Relaxed surfaces of Cu3As (Pm-3m)

Miller indices refer to the conventional cell with roughly a = 3.7 Å. A slab's termination, or an adsorbate's site, needn't be the most stable one. Unless it was free, the lattice is the bulk crystal's, which may come from another functional.

A (111) slab with H added as an adsorbate (As4Cu12H), relaxed in RPBE with the first 8 atoms held:
17
Lattice="5.3644 0 0 2.6822 4.6457 0 0 0 20.71" pbc="T T F"
As 5.364 3.097 5.686
Cu 1.333 0.77 5.874
Cu 4.031 0.77 5.874
Cu 2.682 3.106 5.874
Cu 5.364 1.597 7.964
Cu 4.065 3.847 7.964
Cu 6.663 3.847 7.964
As 2.682 1.549 8.168
As 0 0 9.971
Cu 4.056 2.341 10.266
Cu 6.673 2.341 10.266
Cu 5.364 4.606 10.266
Cu 1.366 0.786 12.41
Cu 3.998 0.786 12.41
Cu 2.682 3.065 12.41
As 5.364 3.094 12.446
H 2.682 4.643 13.133

A (111) slab with H added as an adsorbate (As4Cu12H), relaxed in RPBE with the first 8 atoms held:
17
Lattice="5.3644 0 0 2.6822 4.6457 0 0 0 20.71" pbc="T T F"
As 5.364 3.097 5.686
Cu 1.333 0.77 5.874
Cu 4.031 0.77 5.874
Cu 2.682 3.106 5.874
Cu 5.364 1.597 7.964
Cu 4.065 3.847 7.964
Cu 6.663 3.847 7.964
As 2.682 1.549 8.168
As 0 0 10.144
Cu 4.058 2.343 10.207
Cu 6.671 2.343 10.207
Cu 5.364 4.606 10.207
Cu 1.353 0.781 12.437
Cu 4.011 0.781 12.437
Cu 2.682 3.083 12.437
As 5.364 3.097 12.432
H 2.682 1.549 13.247

A (111) slab with O added as an adsorbate (As4Cu12O), relaxed in RPBE with the first 8 atoms held:
17
Lattice="5.3644 0 0 2.6822 4.6457 0 0 0 20.71" pbc="T T F"
As 5.364 3.097 5.686
Cu 1.333 0.77 5.874
Cu 4.031 0.77 5.874
Cu 2.682 3.106 5.874
Cu 5.364 1.597 7.964
Cu 4.065 3.847 7.964
Cu 6.663 3.847 7.964
As 2.682 1.549 8.168
As 0 0 9.973
Cu 4.044 2.332 10.291
Cu 6.688 2.336 10.291
Cu 5.362 4.624 10.291
As 5.364 3.097 12.379
Cu 1.417 0.827 12.489
Cu 3.94 0.813 12.489
Cu 2.69 3.005 12.489
O 0 0 13.47

A (111) slab with O added as an adsorbate (As4Cu12O), relaxed in RPBE with the first 8 atoms held:
17
Lattice="5.3644 0 0 2.6822 4.6457 0 0 0 20.71" pbc="T T F"
As 5.364 3.097 5.686
Cu 1.333 0.77 5.874
Cu 4.031 0.77 5.874
Cu 2.682 3.106 5.874
Cu 5.364 1.597 7.964
Cu 4.065 3.847 7.964
Cu 6.663 3.847 7.964
As 2.682 1.549 8.168
Cu 4.053 2.34 10.211
Cu 6.676 2.34 10.211
Cu 5.364 4.611 10.211
As -0.001 0 10.423
As 5.365 3.097 12.354
Cu 1.308 0.755 12.475
Cu 4.056 0.755 12.475
Cu 2.682 3.135 12.475
O 2.682 1.548 13.54
